Relaxed structures from a DFT study of these cases:
- the reaction N-H* + Ru(EtCp)(dmpd) → N-Ru(EtCp)* + Hdmpd (Ru(EtCp)(dmpd) = (2,4-dimethylpentadienyl)(ethylcyclopentadienyl)ruthenium) on amorphous Si3N4 with 4.3 NH2 and 4.3 NH per nm²
- (2,4-dimethylpentadienyl)(ethylcyclopentadienyl)ruthenium adsorbed on amorphous Si3N4 with 4.3 NH2 and 4.3 NH per nm²
- the reaction N-H* + Ru(EtCp)(dmpd) → N-Ru(dmpd)* + EtCpH (Ru(EtCp)(dmpd) = (2,4-dimethylpentadienyl)(ethylcyclopentadienyl)ruthenium) on amorphous Si3N4 with 4.3 NH2 and 4.3 NH per nm²

They can include metastable forms and reference structures, such as a clean host or a free molecule. Learned potentials proposed many of the starting structures, and made any amorphous part.

A slab (C14H48N46RuSi31), relaxed in r2SCAN+rVV10 with the first 39 atoms held:
140
Lattice="10.7284 0 0 0.5929 10.8538 0 0 0 32.5" pbc="T T F"
H 2.188 4.547 6
H 5.754 2.33 6.18
H 10.494 4.26 6.169
H 3.997 7.335 6.398
H 6.981 8.052 6.418
H 3.483 2.948 6.589
H 6.258 10.457 6.727
H 5.228 4.858 6.786
Si 1.007 4.578 6.898
H 1.956 8.568 7.009
H 10.335 1.802 7.178
N 3.734 6.919 7.282
Si 5.192 1.868 7.478
N 3.711 2.662 7.536
N 8.811 6.255 7.483
H 2.967 10.382 7.474
N 5.474 0.144 7.553
H 8.732 0.884 7.606
H 11.187 8.916 7.608
N 0.959 6.191 7.706
Si 7.428 7.49 7.714
N 8.138 0.096 7.828
Si 4.791 5.75 7.882
Si 2.231 7.385 7.867
N 10.335 8.554 8.019
N 1.193 3.546 8.276
Si 10.277 6.88 8.401
N 3.258 10.443 8.433
Si 10.619 2.415 8.501
N 6.178 6.616 8.522
Si 6.696 0.455 8.708
N 6.376 2.136 8.84
Si 2.89 3.427 8.774
Si 9.291 9.658 8.783
Si 8.696 4.95 8.914
N 7.897 8.588 8.904
N 9.094 3.269 8.985
N 3.942 4.813 9.137
N 2.371 7.853 9.543
Si 2.266 0.796 9.617
N 0.545 1.137 9.553
Si 3.488 9.258 9.627
Si 7.497 3.028 9.838
N 9.792 5.972 9.785
N 7.276 4.74 9.895
N 3.064 2.27 10.014
N 4.982 8.621 9.995
Si 6.639 8.919 10.039
Si 6.425 6.2 10.218
N 7.103 10.533 10.343
N 9.648 10.536 10.304
Si 3.919 5.089 10.824
N 3.439 10.558 10.804
Si 10.529 0.277 10.887
Si 1.973 7.057 11.101
N 7.022 7.597 11.113
N 5.013 6.276 11.247
N 2.299 5.333 11.287
Si 10.033 5.749 11.441
N 7.789 2.453 11.456
Si 8.434 10.347 11.499
Si 3.642 2.45 11.645
N 4.631 3.786 11.6
Si 4.716 7.939 11.614
N 0.974 9.689 11.592
N 10.519 4.116 11.789
N 0.388 7.051 11.752
N 3.042 7.991 12.135
N 4.743 1.27 12.251
N 10.484 1.363 12.256
Si 9.437 2.78 12.271
N 8.981 8.87 12.334
Si 4.388 10.702 12.261
H 5.159 3.997 12.44
Si 1.428 4.255 12.411
Si 10.651 8.579 12.399
Si 6.456 1.766 12.539
N 8.729 6.036 12.514
Si 7.936 7.529 12.543
N 2.223 2.708 12.636
N 5.257 9.271 12.597
Si 2.154 9.371 12.816
N 7.389 0.381 12.898
Si 1.258 1.384 13.247
H 8.594 5.343 13.243
N 2.955 10.829 13.305
H 5.84 9.133 13.418
H 7.841 10.65 13.709
N 6.223 2.876 13.818
N 9.047 3.239 13.903
N 0.868 8.815 13.859
N 1.291 4.913 13.994
H 6.98 3.457 14.148
H 4.43 5.148 14.128
H 0.991 5.877 14.055
N 7.121 7.753 14.055
H 5.432 2.799 14.435
H 9.898 3.573 14.356
H 6.46 7.049 14.363
H 8.693 2.476 14.469
H 0.971 8.133 14.597
H 2.026 4.747 14.672
H 3.286 7.452 14.774
H 7.758 7.941 14.819
N 0.696 1.645 14.853
C 4.661 5.731 15.008
H 10.623 1.063 15.067
C 4.051 6.966 15.359
H 1.4 1.474 15.559
H 3.182 9.765 15.723
H 3.44 2.759 16.025
H 6.279 4.556 16.042
C 5.627 5.416 16.022
H 1.835 3.397 16.564
C 4.625 7.44 16.58
C 2.906 3.425 16.704
C 3.108 9.466 16.771
H 0.925 4.917 16.937
Ru 3.642 5.454 16.93
H 2.232 8.823 16.874
C 5.595 6.468 16.99
H 1.08 6.714 17.042
H 5.235 9.409 17.05
C 4.372 8.759 17.244
C 1.52 5.749 17.288
H 2.933 10.371 17.356
H 5.24 2.416 17.516
H 6.228 6.544 17.863
C 3.503 3.583 17.989
H 4.347 8.613 18.329
C 4.686 2.747 18.396
C 2.218 5.715 18.533
H 4.348 1.849 18.923
C 3.088 4.631 18.866
H 2 7.814 18.931
H 5.368 3.289 19.053
C 2.175 6.886 19.476
H 3.659 4.741 19.785
H 3.099 6.987 20.049
H 1.349 6.766 20.184

A slab (C14H48N46RuSi31), relaxed in r2SCAN+rVV10 with the first 39 atoms held:
140
Lattice="10.7284 0 0 0.5929 10.8538 0 0 0 32.5" pbc="T T F"
H 2.188 4.547 6
H 5.754 2.33 6.18
H 10.494 4.26 6.169
H 3.997 7.335 6.398
H 6.981 8.052 6.418
H 3.483 2.948 6.589
H 6.258 10.457 6.727
H 5.228 4.858 6.786
Si 1.007 4.578 6.898
H 1.956 8.568 7.009
H 10.335 1.802 7.178
N 3.734 6.919 7.282
Si 5.192 1.868 7.478
N 3.711 2.662 7.536
N 8.811 6.255 7.483
H 2.967 10.382 7.474
N 5.474 0.144 7.553
H 8.732 0.884 7.606
H 11.187 8.916 7.608
N 0.959 6.191 7.706
Si 7.428 7.49 7.714
N 8.138 0.096 7.828
Si 4.791 5.75 7.882
Si 2.231 7.385 7.867
N 10.335 8.554 8.019
N 1.193 3.546 8.276
Si 10.277 6.88 8.401
N 3.258 10.443 8.433
Si 10.619 2.415 8.501
N 6.178 6.616 8.522
Si 6.696 0.455 8.708
N 6.376 2.136 8.84
Si 2.89 3.427 8.774
Si 9.291 9.658 8.783
Si 8.696 4.95 8.914
N 7.897 8.588 8.904
N 9.094 3.269 8.985
N 3.942 4.813 9.137
N 2.371 7.853 9.543
Si 2.266 0.796 9.617
N 0.544 1.137 9.555
Si 3.487 9.259 9.628
Si 7.497 3.029 9.838
N 9.793 5.971 9.784
N 7.276 4.741 9.896
N 3.066 2.27 10.013
N 4.982 8.623 9.991
Si 6.639 8.92 10.039
Si 6.424 6.2 10.217
N 7.105 10.532 10.343
N 9.65 10.531 10.307
Si 3.92 5.088 10.826
N 3.435 10.559 10.804
Si 10.53 0.273 10.891
Si 1.972 7.058 11.099
N 7.022 7.597 11.111
N 5.012 6.278 11.246
N 2.301 5.334 11.289
Si 10.033 5.748 11.439
N 7.788 2.455 11.457
Si 8.435 10.34 11.502
Si 3.647 2.452 11.643
N 4.638 3.787 11.604
Si 4.716 7.942 11.609
N 0.972 9.687 11.603
N 10.518 4.113 11.784
N 0.388 7.05 11.751
N 3.041 7.994 12.129
N 4.743 1.269 12.248
N 10.488 1.36 12.261
Si 9.44 2.776 12.269
N 8.98 8.864 12.344
Si 4.384 10.703 12.262
Si 1.427 4.255 12.407
Si 10.652 8.574 12.408
Si 6.458 1.765 12.535
H 5.117 4.009 12.471
N 8.735 6.037 12.518
Si 7.93 7.525 12.545
N 2.228 2.712 12.633
N 5.259 9.274 12.591
Si 2.154 9.37 12.824
N 7.39 0.379 12.897
Si 1.264 1.391 13.249
H 8.562 5.319 13.214
N 2.953 10.83 13.309
H 5.827 9.135 13.421
H 7.843 10.648 13.709
N 6.215 2.87 13.828
N 9.047 3.232 13.901
N 0.877 8.798 13.866
N 1.272 4.908 13.991
N 7.095 7.735 14.047
H 0.923 5.855 14.052
H 7.005 3.382 14.198
H 9.897 3.58 14.345
H 3.374 7.011 14.326
H 6.389 7.064 14.326
H 8.73 2.452 14.467
H 5.51 2.642 14.512
H 1.006 8.092 14.578
H 2.018 4.787 14.666
H 4.864 4.82 14.695
H 7.712 7.888 14.834
N 0.715 1.701 14.851
H 10.719 1.054 15.139
C 4.015 6.827 15.176
C 4.822 5.669 15.364
H 1.448 1.682 15.549
H 8.108 5.277 15.574
C 4.25 7.699 16.288
H 3.804 8.674 16.426
H 3.143 3.046 16.508
C 5.567 5.806 16.579
H 0.901 7.2 16.636
H 1.512 3.8 16.72
H 6.382 3.851 16.741
C 8.021 5.252 16.662
H 0.649 5.412 16.775
C 2.557 3.825 16.997
H 8.757 4.536 17.034
Ru 3.372 5.83 17.021
H 8.288 6.24 17.047
C 6.606 4.862 17.096
C 1.246 6.263 17.071
C 5.203 7.07 17.147
H 5.603 7.482 18.063
H 6.555 4.825 18.188
H 4.696 2.842 18.277
C 2.992 4.147 18.32
C 1.796 6.394 18.38
H 1.703 8.535 18.392
C 4.041 3.317 19.008
C 2.546 5.334 18.976
C 1.737 7.711 19.105
H 3.565 2.518 19.584
H 4.654 3.907 19.692
H 0.826 7.767 19.709
H 2.593 7.856 19.766
H 3.01 5.555 19.933

A slab (C14H48N46RuSi31), relaxed in r2SCAN+rVV10 with the first 39 atoms held:
140
Lattice="10.7284 0 0 0.5929 10.8538 0 0 0 32.5" pbc="T T F"
H 2.188 4.547 6
H 5.754 2.33 6.18
H 10.494 4.26 6.169
H 3.997 7.335 6.398
H 6.981 8.052 6.418
H 3.483 2.948 6.589
H 6.258 10.457 6.727
H 5.228 4.858 6.786
Si 1.007 4.578 6.898
H 1.956 8.568 7.009
H 10.335 1.802 7.178
N 3.734 6.919 7.282
Si 5.192 1.868 7.478
N 3.711 2.662 7.536
N 8.811 6.255 7.483
H 2.967 10.382 7.474
N 5.474 0.144 7.553
H 8.732 0.884 7.606
H 11.187 8.916 7.608
N 0.959 6.191 7.706
Si 7.428 7.49 7.714
N 8.138 0.096 7.828
Si 4.791 5.75 7.882
Si 2.231 7.385 7.867
N 10.335 8.554 8.019
N 1.193 3.546 8.276
Si 10.277 6.88 8.401
N 3.258 10.443 8.433
Si 10.619 2.415 8.501
N 6.178 6.616 8.522
Si 6.696 0.455 8.708
N 6.376 2.136 8.84
Si 2.89 3.427 8.774
Si 9.291 9.658 8.783
Si 8.696 4.95 8.914
N 7.897 8.588 8.904
N 9.094 3.269 8.985
N 3.942 4.813 9.137
N 2.371 7.853 9.543
Si 2.255 0.798 9.611
N 0.535 1.14 9.561
Si 3.471 9.264 9.639
Si 7.496 3.03 9.846
N 9.789 5.978 9.785
N 7.279 4.75 9.906
N 3.075 2.262 9.997
N 4.973 8.643 9.987
Si 6.623 8.932 10.006
Si 6.404 6.202 10.217
N 7.103 10.533 10.339
N 9.653 10.52 10.303
Si 3.921 5.073 10.827
N 3.393 10.566 10.813
Si 10.531 0.262 10.9
Si 2 7.066 11.114
N 6.934 7.642 11.147
N 4.994 6.273 11.224
N 2.305 5.333 11.292
Si 10.043 5.754 11.44
N 7.786 2.455 11.465
Si 8.435 10.299 11.485
Si 3.641 2.439 11.627
N 4.636 3.773 11.611
Si 4.781 7.945 11.624
N 0.958 9.668 11.614
N 10.509 4.113 11.777
N 0.409 7.037 11.759
N 3.079 8.013 12.141
N 4.719 1.247 12.242
N 10.472 1.35 12.271
Si 9.44 2.767 12.268
N 8.966 8.819 12.31
Si 4.324 10.702 12.279
Si 1.425 4.234 12.37
Si 10.639 8.55 12.413
Si 6.435 1.746 12.537
H 5.089 3.996 12.495
N 8.759 6.049 12.537
N 2.2 2.688 12.577
Si 7.892 7.498 12.564
N 5.224 9.284 12.688
Si 2.131 9.345 12.847
H 6.192 9.579 12.788
N 7.265 0.274 12.857
H 8.407 5.259 13.066
Si 1.251 1.385 13.276
N 2.907 10.814 13.336
N 6.256 2.851 13.822
H 8.168 10.84 13.772
N 9.091 3.225 13.91
N 0.848 8.779 13.872
N 1.302 4.834 14.001
N 6.98 7.433 14.003
H 7.086 3.342 14.133
H 0.989 5.796 14.071
H 6.191 8.015 14.229
H 9.849 3.798 14.274
H 2.153 4.733 14.541
H 8.945 2.456 14.555
H 5.637 2.601 14.581
H 0.944 8.126 14.636
H 7.36 6.955 14.803
N 0.832 1.648 14.914
H 5.966 10.262 14.909
H 3.893 8.31 15.05
H 3.554 1.345 15.228
H 0.671 2.591 15.236
H 8.643 0.107 15.532
H 1.353 1.117 15.597
C 5.314 0.077 15.754
C 4.348 1.112 15.923
H 3.152 6.969 15.921
C 3.919 7.749 15.987
H 2.343 9.879 16.021
H 4.889 7.253 16.063
H 7.848 9.122 16.549
C 9.26 10.756 16.605
H 10.139 10.134 16.781
C 6.169 0.06 16.9
C 2.714 9.726 17.032
H 8.816 0.855 17.118
C 7.981 10.065 17.087
C 4.589 1.751 17.171
C 3.646 8.652 17.16
H 4.03 2.578 17.58
Ru 4.677 10.503 17.558
C 5.711 1.094 17.78
H 1.978 9.93 17.798
H 8.086 9.815 18.147
H 5.189 7.698 18.301
C 4.438 8.483 18.338
H 6.156 1.352 18.731
C 4.556 9.416 19.412
H 2.631 10.473 19.422
C 3.706 10.562 19.489
H 6.528 8.685 19.93
H 3.438 0.47 20.194
C 5.7 9.239 20.374
H 6.069 10.208 20.711
H 5.363 8.694 21.261

A slab (C14H48N46RuSi31), relaxed in r2SCAN+rVV10 with the first 39 atoms held:
140
Lattice="10.7284 0 0 0.5929 10.8538 0 0 0 32.5" pbc="T T F"
H 2.188 4.547 6
H 5.754 2.33 6.18
H 10.494 4.26 6.169
H 3.997 7.335 6.398
H 6.981 8.052 6.418
H 3.483 2.948 6.589
H 6.258 10.457 6.727
H 5.228 4.858 6.786
Si 1.007 4.578 6.898
H 1.956 8.568 7.009
H 10.335 1.802 7.178
N 3.734 6.919 7.282
Si 5.192 1.868 7.478
N 3.711 2.662 7.536
N 8.811 6.255 7.483
H 2.967 10.382 7.474
N 5.474 0.144 7.553
H 8.732 0.884 7.606
H 11.187 8.916 7.608
N 0.959 6.191 7.706
Si 7.428 7.49 7.714
N 8.138 0.096 7.828
Si 4.791 5.75 7.882
Si 2.231 7.385 7.867
N 10.335 8.554 8.019
N 1.193 3.546 8.276
Si 10.277 6.88 8.401
N 3.258 10.443 8.433
Si 10.619 2.415 8.501
N 6.178 6.616 8.522
Si 6.696 0.455 8.708
N 6.376 2.136 8.84
Si 2.89 3.427 8.774
Si 9.291 9.658 8.783
Si 8.696 4.95 8.914
N 7.897 8.588 8.904
N 9.094 3.269 8.985
N 3.942 4.813 9.137
N 2.371 7.853 9.543
Si 2.266 0.797 9.617
N 0.545 1.141 9.559
Si 3.485 9.261 9.63
Si 7.498 3.027 9.84
N 9.793 5.97 9.782
N 7.278 4.741 9.9
N 3.079 2.265 10.003
N 4.982 8.626 9.991
Si 6.638 8.921 10.038
Si 6.423 6.2 10.216
N 7.107 10.532 10.344
N 9.653 10.533 10.309
Si 3.926 5.085 10.828
N 3.431 10.56 10.808
Si 10.536 0.274 10.9
Si 1.97 7.059 11.098
N 7.021 7.596 11.11
N 5.011 6.279 11.246
N 2.307 5.335 11.305
Si 10.03 5.746 11.437
N 7.792 2.451 11.46
Si 8.437 10.337 11.502
Si 3.659 2.45 11.629
N 4.654 3.784 11.597
Si 4.715 7.944 11.607
N 0.965 9.68 11.604
N 0.386 7.044 11.749
N 10.507 4.109 11.777
N 3.04 7.995 12.122
N 4.742 1.264 12.248
N 10.509 1.358 12.275
Si 9.449 2.757 12.27
N 8.976 8.858 12.348
Si 4.377 10.702 12.269
Si 1.42 4.24 12.387
Si 10.649 8.567 12.411
Si 6.459 1.759 12.541
H 5.114 4.007 12.476
N 8.744 6.042 12.529
Si 7.924 7.524 12.546
N 2.232 2.715 12.594
N 5.255 9.273 12.593
Si 2.146 9.362 12.822
N 7.394 0.375 12.897
H 8.49 5.298 13.168
Si 1.307 1.401 13.277
N 2.941 10.814 13.317
H 5.812 9.131 13.43
H 7.864 10.65 13.716
N 6.209 2.853 13.842
N 9.06 3.21 13.908
N 0.878 8.778 13.868
N 1.212 4.82 14.009
N 7.07 7.706 14.04
H 0.754 5.72 14.096
H 7.016 3.315 14.241
H 3.307 6.882 14.182
H 9.844 3.727 14.3
H 6.344 7.042 14.284
H 8.873 2.419 14.514
H 5.506 2.592 14.517
H 2.001 4.811 14.647
H 1.023 8.048 14.553
H 7.673 7.823 14.844
N 1.011 1.735 14.926
H 4.69 4.687 14.879
C 3.927 6.779 15.059
H 0.701 2.656 15.195
C 4.684 5.625 15.418
H 0.595 1.011 15.492
H 7.945 5.155 15.667
C 4.211 7.794 16.034
H 3.816 8.801 16.025
C 5.441 5.906 16.596
H 2.62 3.332 16.699
C 7.868 5.28 16.75
H 0.926 7.748 16.672
H 0.467 6.015 16.938
H 6.18 3.962 17.021
H 1.133 4.321 16.964
Ru 3.237 6.108 17.019
H 8.17 6.302 16.993
C 5.139 7.253 16.974
C 1.185 6.799 17.138
C 2.19 4.214 17.167
H 8.582 4.6 17.219
C 6.444 5.001 17.238
H 5.563 7.774 17.821
H 6.4 5.114 18.325
H 1.994 9.066 18.292
H 4.273 3.065 18.387
C 2.736 4.559 18.441
C 1.819 6.933 18.411
C 2.468 5.827 19.039
C 3.72 3.65 19.123
C 1.955 8.287 19.054
H 4.434 4.199 19.741
H 2.852 8.359 19.672
H 1.087 8.494 19.687
H 3.19 2.94 19.767
H 3.008 6.048 19.957

A slab (C14H48N46RuSi31), relaxed in r2SCAN+rVV10 with the first 39 atoms held:
140
Lattice="10.7284 0 0 0.5929 10.8538 0 0 0 32.5" pbc="T T F"
H 2.188 4.547 6
H 5.754 2.33 6.18
H 10.494 4.26 6.169
H 3.997 7.335 6.398
H 6.981 8.052 6.418
H 3.483 2.948 6.589
H 6.258 10.457 6.727
H 5.228 4.858 6.786
Si 1.007 4.578 6.898
H 1.956 8.568 7.009
H 10.335 1.802 7.178
N 3.734 6.919 7.282
Si 5.192 1.868 7.478
N 3.711 2.662 7.536
N 8.811 6.255 7.483
H 2.967 10.382 7.474
N 5.474 0.144 7.553
H 8.732 0.884 7.606
H 11.187 8.916 7.608
N 0.959 6.191 7.706
Si 7.428 7.49 7.714
N 8.138 0.096 7.828
Si 4.791 5.75 7.882
Si 2.231 7.385 7.867
N 10.335 8.554 8.019
N 1.193 3.546 8.276
Si 10.277 6.88 8.401
N 3.258 10.443 8.433
Si 10.619 2.415 8.501
N 6.178 6.616 8.522
Si 6.696 0.455 8.708
N 6.376 2.136 8.84
Si 2.89 3.427 8.774
Si 9.291 9.658 8.783
Si 8.696 4.95 8.914
N 7.897 8.588 8.904
N 9.094 3.269 8.985
N 3.942 4.813 9.137
N 2.371 7.853 9.543
Si 2.26 0.794 9.616
N 0.537 1.137 9.562
Si 3.485 9.261 9.628
Si 7.496 3.03 9.839
N 9.806 5.958 9.787
N 7.274 4.741 9.891
N 3.078 2.259 9.994
N 4.978 8.626 9.995
Si 6.637 8.917 10.037
Si 6.425 6.2 10.216
N 7.099 10.53 10.345
N 9.64 10.517 10.318
Si 3.918 5.098 10.822
N 3.423 10.558 10.809
Si 10.519 0.269 10.896
Si 1.962 7.068 11.099
N 7.035 7.592 11.097
N 5.012 6.284 11.248
N 2.291 5.347 11.265
N 7.787 2.462 11.46
Si 10.038 5.742 11.451
Si 8.419 10.335 11.513
Si 3.652 2.447 11.619
N 4.629 3.793 11.597
Si 4.703 7.945 11.611
N 0.962 9.683 11.607
N 10.531 4.114 11.841
N 11.109 7.056 11.76
N 3.034 7.993 12.139
N 4.741 1.27 12.239
N 10.473 1.353 12.271
Si 9.432 2.775 12.28
Si 4.379 10.707 12.262
Si 1.473 4.261 12.396
Si 10.633 8.576 12.416
N 8.954 8.861 12.385
Si 6.448 1.778 12.543
H 5.076 4.024 12.478
N 8.723 6.023 12.505
N 2.22 2.688 12.573
Si 7.906 7.504 12.55
N 5.259 9.278 12.585
Si 2.148 9.37 12.827
N 7.381 0.391 12.9
Si 1.266 1.397 13.221
H 8.575 5.322 13.222
N 2.943 10.832 13.317
H 5.784 9.113 13.439
H 7.844 10.678 13.725
N 6.187 2.861 13.841
N 8.997 3.2 13.912
N 0.862 8.822 13.87
N 1.644 4.977 13.952
H 1.368 5.944 14.048
N 6.988 7.609 14.014
H 6.274 6.9 14.141
H 6.907 3.467 14.201
H 8.568 2.442 14.433
H 5.362 2.785 14.412
H 9.829 3.474 14.427
H 0.965 8.149 14.616
H 1.333 4.429 14.743
N 0.777 1.825 14.827
H 7.545 7.649 14.868
H 10.688 1.32 15.149
H 10.204 6.728 15.085
H 9.659 9.826 15.151
H 1.514 1.686 15.507
H 8.799 5.732 15.594
H 7.033 9.768 15.839
C 9.56 6.433 15.91
C 9.252 9.835 16.155
H 1.217 9.931 16.411
H 7.234 5.798 16.523
H 1.387 7.059 16.545
C 7.874 9.781 16.516
H 1.43 5.407 17.139
C 10.206 6.292 17.176
C 0.973 6.388 17.301
C 7.202 6.514 17.334
Ru 8.816 7.951 17.274
C 10.043 9.854 17.344
C 0.8 10.016 17.419
H 0.14 1.341 17.504
H 6.201 6.89 17.533
C 7.805 9.758 17.948
C 0.598 0.507 18.04
H 1.682 0.643 18.025
H 1.24 9.211 18.015
H 1.283 6.747 18.284
C 9.439 6.172 18.373
C 8.028 6.364 18.49
H 6.9 9.736 18.537
C 9.139 9.798 18.452
H 0.267 0.567 19.079
H 10 6.17 19.305
H 9.422 9.815 19.495
H 6.604 7.233 19.838
C 7.459 6.557 19.87
H 7.103 5.6 20.266
H 8.196 6.959 20.566

A slab (C14H48N46RuSi31), relaxed in r2SCAN+rVV10 with the first 39 atoms held:
140
Lattice="10.7284 0 0 0.5929 10.8538 0 0 0 32.5" pbc="T T F"
H 2.188 4.547 6
H 5.754 2.33 6.18
H 10.494 4.26 6.169
H 3.997 7.335 6.398
H 6.981 8.052 6.418
H 3.483 2.948 6.589
H 6.258 10.457 6.727
H 5.228 4.858 6.786
Si 1.007 4.578 6.898
H 1.956 8.568 7.009
H 10.335 1.802 7.178
N 3.734 6.919 7.282
Si 5.192 1.868 7.478
N 3.711 2.662 7.536
N 8.811 6.255 7.483
H 2.967 10.382 7.474
N 5.474 0.144 7.553
H 8.732 0.884 7.606
H 11.187 8.916 7.608
N 0.959 6.191 7.706
Si 7.428 7.49 7.714
N 8.138 0.096 7.828
Si 4.791 5.75 7.882
Si 2.231 7.385 7.867
N 10.335 8.554 8.019
N 1.193 3.546 8.276
Si 10.277 6.88 8.401
N 3.258 10.443 8.433
Si 10.619 2.415 8.501
N 6.178 6.616 8.522
Si 6.696 0.455 8.708
N 6.376 2.136 8.84
Si 2.89 3.427 8.774
Si 9.291 9.658 8.783
Si 8.696 4.95 8.914
N 7.897 8.588 8.904
N 9.094 3.269 8.985
N 3.942 4.813 9.137
N 2.371 7.853 9.543
Si 2.26 0.794 9.616
N 0.537 1.138 9.563
Si 3.484 9.261 9.629
Si 7.496 3.03 9.838
N 9.807 5.956 9.788
N 7.275 4.742 9.893
N 3.079 2.258 9.993
N 4.978 8.626 9.996
Si 6.637 8.917 10.038
Si 6.423 6.201 10.216
N 7.1 10.531 10.344
N 9.642 10.516 10.317
Si 3.917 5.099 10.822
N 3.422 10.558 10.809
Si 10.52 0.268 10.897
Si 1.962 7.069 11.098
N 7.032 7.592 11.098
N 5.011 6.284 11.248
N 2.289 5.348 11.261
N 7.786 2.461 11.459
Si 10.041 5.742 11.453
Si 8.42 10.334 11.512
Si 3.653 2.446 11.617
N 4.628 3.793 11.596
Si 4.702 7.945 11.613
N 0.962 9.683 11.611
N 10.532 4.115 11.848
N 11.108 7.058 11.759
N 3.032 7.992 12.141
N 4.74 1.268 12.237
N 10.474 1.352 12.271
Si 9.433 2.772 12.279
Si 4.376 10.706 12.263
Si 1.478 4.261 12.397
Si 10.632 8.578 12.417
N 8.954 8.859 12.379
Si 6.447 1.773 12.542
H 5.074 4.024 12.478
N 8.732 6.03 12.517
N 2.22 2.687 12.569
Si 7.905 7.508 12.551
N 5.257 9.279 12.586
Si 2.146 9.368 12.834
N 7.382 0.388 12.898
Si 1.266 1.399 13.222
H 8.527 5.295 13.185
N 2.941 10.832 13.319
H 5.783 9.119 13.44
H 7.869 10.682 13.732
N 6.184 2.855 13.84
N 8.989 3.196 13.908
N 1.674 4.99 13.943
N 0.858 8.816 13.875
H 1.479 5.977 14.02
N 6.992 7.616 14.017
H 6.91 3.452 14.203
H 6.285 6.905 14.166
H 8.57 2.43 14.426
H 5.356 2.782 14.406
H 9.815 3.478 14.427
H 0.952 8.149 14.626
N 0.777 1.842 14.823
H 1.351 4.484 14.756
H 10.004 6.463 14.774
H 7.54 7.71 14.872
H 10.699 1.326 15.154
H 9.474 9.565 15.17
H 1.518 1.721 15.503
C 9.886 6.255 15.827
H 7.862 5.324 15.871
H 7.81 9.782 15.881
C 8.839 9.49 16.05
C 8.736 5.658 16.408
H 0.682 10.046 16.384
H 1.076 6.965 16.734
C 10.826 6.525 16.865
H 6.53 8.963 16.879
Ru 8.954 7.674 17.261
C 9.486 9.771 17.288
C 10.891 10.309 17.308
H 10.273 0.55 17.373
C 6.897 8.247 17.602
C 8.964 5.562 17.818
H 6.181 7.456 17.817
C 10.263 6.091 18.109
H 0.739 9.941 18.159
H 8.288 5.131 18.543
C 8.874 9.441 18.535
C 7.703 8.643 18.713
H 1.96 7.244 18.984
C 10.933 6.046 19.446
H 9.475 9.612 19.425
H 0.757 5.101 19.52
C 1.156 7.203 19.721
H 0.621 8.153 19.684
H 6.943 7.13 20.032
C 7.432 8.103 20.092
H 10.161 6.006 20.22
H 6.757 8.774 20.633
H 1.614 7.102 20.706
H 8.346 7.999 20.679

A slab (H28N46Si31), relaxed in r2SCAN+rVV10 with the first 39 atoms held:
105
Lattice="10.7284 0 0 0.5929 10.8538 0 0 0 32.5" pbc="T T F"
H 2.188 4.547 6
H 5.754 2.33 6.18
H 10.494 4.26 6.169
H 3.997 7.335 6.398
H 6.981 8.052 6.418
H 3.483 2.948 6.589
H 6.258 10.457 6.727
H 5.228 4.858 6.786
Si 1.007 4.578 6.898
H 1.956 8.568 7.009
H 10.335 1.802 7.178
N 3.734 6.919 7.282
Si 5.192 1.868 7.478
N 3.711 2.662 7.536
N 8.811 6.255 7.483
H 2.967 10.382 7.474
N 5.474 0.144 7.553
H 8.732 0.884 7.606
H 11.187 8.916 7.608
N 0.959 6.191 7.706
Si 7.428 7.49 7.714
N 8.138 0.096 7.828
Si 4.791 5.75 7.882
Si 2.231 7.385 7.867
N 10.335 8.554 8.019
N 1.193 3.546 8.276
Si 10.277 6.88 8.401
N 3.258 10.443 8.433
Si 10.619 2.415 8.501
N 6.178 6.616 8.522
Si 6.696 0.455 8.708
N 6.376 2.136 8.84
Si 2.89 3.427 8.774
Si 9.291 9.658 8.783
Si 8.696 4.95 8.914
N 7.897 8.588 8.904
N 9.094 3.269 8.985
N 3.942 4.813 9.137
N 2.371 7.853 9.543
Si 2.255 0.796 9.612
N 0.534 1.142 9.567
Si 3.473 9.262 9.639
Si 7.492 3.033 9.843
N 9.796 5.969 9.789
N 7.276 4.75 9.899
N 3.076 2.261 9.994
N 4.974 8.64 9.992
Si 6.623 8.929 10.009
Si 6.406 6.203 10.218
N 7.101 10.532 10.341
N 9.648 10.518 10.304
Si 3.915 5.084 10.822
N 3.396 10.564 10.81
Si 10.522 0.264 10.901
Si 2 7.074 11.111
N 6.944 7.637 11.144
N 4.995 6.275 11.228
N 2.299 5.343 11.275
Si 10.056 5.749 11.449
N 7.771 2.463 11.465
Si 8.431 10.295 11.489
Si 3.641 2.437 11.621
N 4.633 3.779 11.61
Si 4.777 7.948 11.632
N 0.957 9.678 11.618
N 10.53 4.109 11.811
N 0.413 7.046 11.758
N 3.075 8.022 12.14
N 4.719 1.245 12.225
N 10.449 1.351 12.277
Si 9.423 2.786 12.269
N 8.964 8.821 12.317
Si 4.326 10.7 12.278
Si 1.463 4.259 12.394
Si 10.639 8.555 12.413
Si 6.425 1.742 12.526
H 5.024 4.054 12.502
N 8.759 6.04 12.526
N 2.209 2.684 12.575
Si 7.896 7.488 12.563
N 5.222 9.285 12.694
H 6.186 9.574 12.836
N 7.265 0.28 12.858
Si 2.133 9.356 12.85
H 8.515 5.269 13.141
Si 1.244 1.398 13.23
N 2.907 10.832 13.327
H 7.582 0.001 13.773
N 6.224 2.74 13.901
N 8.989 3.264 13.881
N 0.845 8.795 13.876
N 1.597 4.962 13.957
N 6.974 7.41 14
H 6.785 3.558 14.076
H 1.275 5.911 14.08
H 6.219 8.035 14.232
H 8.444 2.606 14.426
H 5.329 2.757 14.362
H 9.825 3.487 14.411
H 0.944 8.13 14.629
H 1.355 4.379 14.746
N 0.758 1.842 14.832
H 7.407 7.013 14.819
H 10.683 1.324 15.168
H 1.504 1.72 15.507
